Relaxed crystal structures

Zr2NbN3 (I4/mmm), relaxed in r2SCAN:
{"group": "I4/mmm", "cell": {"a": 3.199, "c": 13.644}, "sites": [["Nb", "2a", 0, 0, 0], ["Zr", "4e", 0, 0, 0.3397], ["N", "2b", 0, 0, 0.5], ["N", "4e", 0, 0, 0.1691]]}

Zr2ON2 (Ibca), relaxed in r2SCAN:
{"group": "Ibca", "cell": {"a": 10.161, "b": 10.099, "c": 10.157}, "sites": [["Zr", "8b", 0.25, 0.25, 0.25], ["Zr", "8c", 0.9684, 0, 0.25], ["Zr", "8d", 0.25, 0.9722, 0], ["Zr", "8e", 0, 0.25, 0.9582], ["O", "16f", 0.3967, 0.1585, 0.3772], ["N", "16f", 0.3777, 0.3913, 0.1501], ["N", "16f", 0.152, 0.3834, 0.3885]]}

Zr2ON2 (Pbca), relaxed in r2SCAN:
{"group": "Pbca", "cell": {"a": 10.177, "b": 10.119, "c": 10.135}, "sites": [["Zr", "8c", 0.2417, 0.2497, 0.2506], ["Zr", "8c", 0.9622, 0.0001, 0.2535], ["Zr", "8c", 0.2541, 0.9701, 0.0001], ["Zr", "8c", 0.0042, 0.2551, 0.9639], ["O", "8c", 0.3902, 0.1549, 0.3834], ["O", "8c", 0.3787, 0.3928, 0.1502], ["N", "8c", 0.1505, 0.3808, 0.392], ["N", "8c", 0.8941, 0.6551, 0.8788], ["N", "8c", 0.8775, 0.8953, 0.6552], ["N", "8c", 0.6513, 0.88, 0.8882]]}

CrZr30TiO15N33 (P1), relaxed in r2SCAN:
{"group": "P1", "cell": {"a": 10.13, "b": 10.077, "c": 10.117, "alpha": 90, "beta": 89.77, "gamma": 89.91}, "sites": [["Cr", "1a", 0.255, 0.2324, 0.2804], ["Ti", "1a", 0.5157, 0.2671, 0.5422], ["Zr", "1a", 0.258, 0.7491, 0.752], ["Zr", "1a", 0.7588, 0.7488, 0.2498], ["Zr", "1a", 0.7421, 0.2478, 0.7501], ["Zr", "1a", 0.758, 0.7509, 0.7501], ["Zr", "1a", 0.7412, 0.2466, 0.2516], ["Zr", "1a", 0.2441, 0.2499, 0.7483], ["Zr", "1a", 0.257, 0.7492, 0.2514], ["Zr", "1a", 0.964, 0.9996, 0.2505], ["Zr", "1a", 0.5351, 0.0024, 0.7516], ["Zr", "1a", 0.0419, 0.4938, 0.2418], ["Zr", "1a", 0.4618, 0.4997, 0.747], ["Zr", "1a", 0.0369, 1.0005, 0.7463], ["Zr", "1a", 0.4583, 0.0021, 0.2458], ["Zr", "1a", 0.9631, 0.4984, 0.7533], ["Zr", "1a", 0.5356, 0.4979, 0.2548], ["Zr", "1a", 0.2523, 0.9735, 0.0016], ["Zr", "1a", 0.2464, 0.0311, 0.5034], ["Zr", "1a", 0.748, 0.47, 0.5002], ["Zr", "1a", 0.7548, 0.529, 1.0008], ["Zr", "1a", 0.7437, 0.03, 0.9995], ["Zr", "1a", 0.7539, 0.9719, 0.4991], ["Zr", "1a", 0.2581, 0.5272, 0.4983], ["Zr", "1a", 0.2466, 0.4646, 0.0042], ["Zr", "1a", 0.0066, 0.2565, 0.9655], ["Zr", "1a", 0.4973, 0.7465, 0.4638], ["Zr", "1a", 0.9964, 0.7539, 0.5351], ["Zr", "1a", 0.5, 0.2473, 0.0412], ["Zr", "1a", 0.9965, 0.7435, 0.0361], ["Zr", "1a", 0.0073, 0.2463, 0.4604], ["Zr", "1a", 0.495, 0.7553, 0.964], ["N", "1a", 0.3761, 0.1822, 0.3786], ["O", "1a", 0.109, 0.8464, 0.8837], ["O", "1a", 0.6083, 0.6533, 0.1175], ["O", "1a", 0.8917, 0.3449, 0.6157], ["O", "1a", 0.6089, 0.8476, 0.6168], ["O", "1a", 0.8882, 0.1541, 0.1171], ["O", "1a", 0.3909, 0.3445, 0.8835], ["O", "1a", 0.1117, 0.6509, 0.3845], ["O", "1a", 0.3815, 0.3949, 0.1502], ["O", "1a", 0.1227, 0.6051, 0.6483], ["O", "1a", 0.6225, 0.893, 0.3497], ["O", "1a", 0.8768, 0.1055, 0.8491], ["O", "1a", 0.6216, 0.6056, 0.8489], ["O", "1a", 0.8803, 0.3928, 0.3502], ["O", "1a", 0.3804, 0.1083, 0.6466], ["O", "1a", 0.1211, 0.8932, 0.1506], ["N", "1a", 0.1624, 0.3712, 0.3829], ["N", "1a", 0.3492, 0.6195, 0.8914], ["N", "1a", 0.8495, 0.881, 0.1081], ["N", "1a", 0.6459, 0.1252, 0.6028], ["N", "1a", 0.8493, 0.619, 0.608], ["N", "1a", 0.6517, 0.3793, 0.1128], ["N", "1a", 0.1517, 0.1197, 0.8901], ["N", "1a", 0.3511, 0.8855, 0.3927], ["N", "1a", 0.8943, 0.6551, 0.8787], ["N", "1a", 0.6033, 0.3396, 0.3878], ["N", "1a", 0.1058, 0.156, 0.6202], ["N", "1a", 0.3942, 0.8482, 0.1214], ["N", "1a", 0.1052, 0.347, 0.1171], ["N", "1a", 0.3943, 0.6541, 0.6203], ["N", "1a", 0.896, 0.845, 0.3776], ["N", "1a", 0.6038, 0.1559, 0.8795], ["N", "1a", 0.8765, 0.8963, 0.6539], ["N", "1a", 0.6192, 0.1051, 0.1559], ["N", "1a", 0.1237, 0.3948, 0.8419], ["N", "1a", 0.3786, 0.6078, 0.345], ["N", "1a", 0.1282, 0.109, 0.3408], ["N", "1a", 0.3762, 0.8972, 0.8449], ["N", "1a", 0.8788, 0.6034, 0.1545], ["N", "1a", 0.6211, 0.3924, 0.6533], ["N", "1a", 0.6504, 0.88, 0.8881], ["N", "1a", 0.8528, 0.12, 0.3884], ["N", "1a", 0.3571, 0.3769, 0.6074], ["N", "1a", 0.1547, 0.6215, 0.1121], ["N", "1a", 0.3375, 0.1255, 0.1227], ["N", "1a", 0.1509, 0.8801, 0.6111], ["N", "1a", 0.6519, 0.6186, 0.3887], ["N", "1a", 0.8471, 0.3792, 0.8873]]}

Zr2ON2 (P1), no spin, relaxed in r2SCAN:
{"group": "P1", "cell": {"a": 10.171, "b": 10.123, "c": 10.141, "alpha": 90.04, "beta": 90.05, "gamma": 90.01}, "sites": [["Zr", "1a", 0.236, 0.2371, 0.2825], ["Zr", "1a", 0.4972, 0.2391, 0.5692], ["Zr", "1a", 0.2537, 0.7377, 0.7824], ["Zr", "1a", 0.753, 0.7375, 0.2809], ["Zr", "1a", 0.7368, 0.2379, 0.7804], ["Zr", "1a", 0.7522, 0.7381, 0.7818], ["Zr", "1a", 0.7364, 0.2377, 0.2812], ["Zr", "1a", 0.2452, 0.2366, 0.7726], ["Zr", "1a", 0.2528, 0.737, 0.2829], ["Zr", "1a", 0.9573, 0.9886, 0.2855], ["Zr", "1a", 0.5304, -0.0091, 0.7813], ["Zr", "1a", 0.0326, 0.4872, 0.2771], ["Zr", "1a", 0.4572, 0.4882, 0.7784], ["Zr", "1a", 0.0307, 0.9842, 0.7749], ["Zr", "1a", 0.4572, -0.0112, 0.278], ["Zr", "1a", 0.9581, 0.4877, 0.7849], ["Zr", "1a", 0.5325, 0.4868, 0.2853], ["Zr", "1a", 0.2526, 0.9532, 0.0346], ["Zr", "1a", 0.2435, 0.017, 0.5347], ["Zr", "1a", 0.7399, 0.4571, 0.5315], ["Zr", "1a", 0.7487, 0.5181, 0.0323], ["Zr", "1a", 0.7409, 0.0172, 1.0309], ["Zr", "1a", 0.7492, 0.9575, 0.5308], ["Zr", "1a", 0.2483, 0.5187, 0.5306], ["Zr", "1a", 0.2402, 0.4566, 0.0303], ["Zr", "1a", -0.0031, 0.2463, 0.9937], ["Zr", "1a", 0.4909, 0.7331, 0.4954], ["Zr", "1a", 0.9899, 0.7415, 0.5671], ["Zr", "1a", 0.4996, 0.2327, 0.0665], ["Zr", "1a", 0.9904, 0.7327, 0.0678], ["Zr", "1a", -0.0008, 0.232, 0.4954], ["Zr", "1a", 0.4919, 0.7431, 0.9946], ["O", "1a", 0.3865, 0.1432, 0.4107], ["O", "1a", 0.1034, 0.8371, 0.9156], ["O", "1a", 0.6044, 0.6426, 0.1482], ["O", "1a", 0.8851, 0.3343, 0.6488], ["O", "1a", 0.6053, 0.8331, 0.6476], ["O", "1a", 0.8859, 0.1423, 0.1479], ["O", "1a", 0.385, 0.3325, 0.9138], ["O", "1a", 0.1046, 0.6427, 0.4149], ["O", "1a", 0.3735, 0.3798, 0.1809], ["O", "1a", 0.1161, 0.5939, 0.682], ["O", "1a", 0.6161, 0.881, 0.3805], ["O", "1a", 0.877, 0.0953, 0.8826], ["O", "1a", 0.6163, 0.5949, 0.8809], ["O", "1a", 0.8738, 0.3803, 0.3817], ["O", "1a", 0.1445, 0.1046, 0.9241], ["O", "1a", 0.1165, 0.8803, 0.1821], ["N", "1a", 0.1459, 0.3691, 0.423], ["N", "1a", 0.3441, 0.606, 0.9229], ["N", "1a", 0.8447, 0.8684, 0.1402], ["N", "1a", 0.6489, 0.107, 0.6397], ["N", "1a", 0.8437, 0.6072, 0.6396], ["N", "1a", 0.6456, 0.3687, 0.1388], ["N", "1a", 0.3731, 0.0957, 0.6831], ["N", "1a", 0.3449, 0.8683, 0.4226], ["N", "1a", 0.8892, 0.6428, 0.9103], ["N", "1a", 0.6012, 0.3327, 0.4095], ["N", "1a", 0.0974, 0.1425, 0.655], ["N", "1a", 0.3877, 0.8331, 0.152], ["N", "1a", 0.0996, 0.3319, 0.1522], ["N", "1a", 0.389, 0.6434, 0.6528], ["N", "1a", 0.8887, 0.8326, 0.4107], ["N", "1a", 0.6026, 0.1433, 0.9103], ["N", "1a", 0.873, 0.8833, 0.687], ["N", "1a", 0.6168, 0.0925, 0.1861], ["N", "1a", 0.1163, 0.3805, 0.8782], ["N", "1a", 0.3721, 0.5924, 0.3763], ["N", "1a", 0.1168, 0.0941, 0.3763], ["N", "1a", 0.3719, 0.8809, 0.879], ["N", "1a", 0.8721, 0.5924, 0.1867], ["N", "1a", 0.6164, 0.3819, 0.687], ["N", "1a", 0.6469, 0.8668, 0.9207], ["N", "1a", 0.8433, 0.1076, 0.4196], ["N", "1a", 0.3415, 0.3693, 0.6437], ["N", "1a", 0.1459, 0.6075, 0.1431], ["N", "1a", 0.3415, 0.1073, 0.1397], ["N", "1a", 0.1455, 0.866, 0.6434], ["N", "1a", 0.646, 0.6078, 0.4198], ["N", "1a", 0.8442, 0.3676, 0.9214]]}
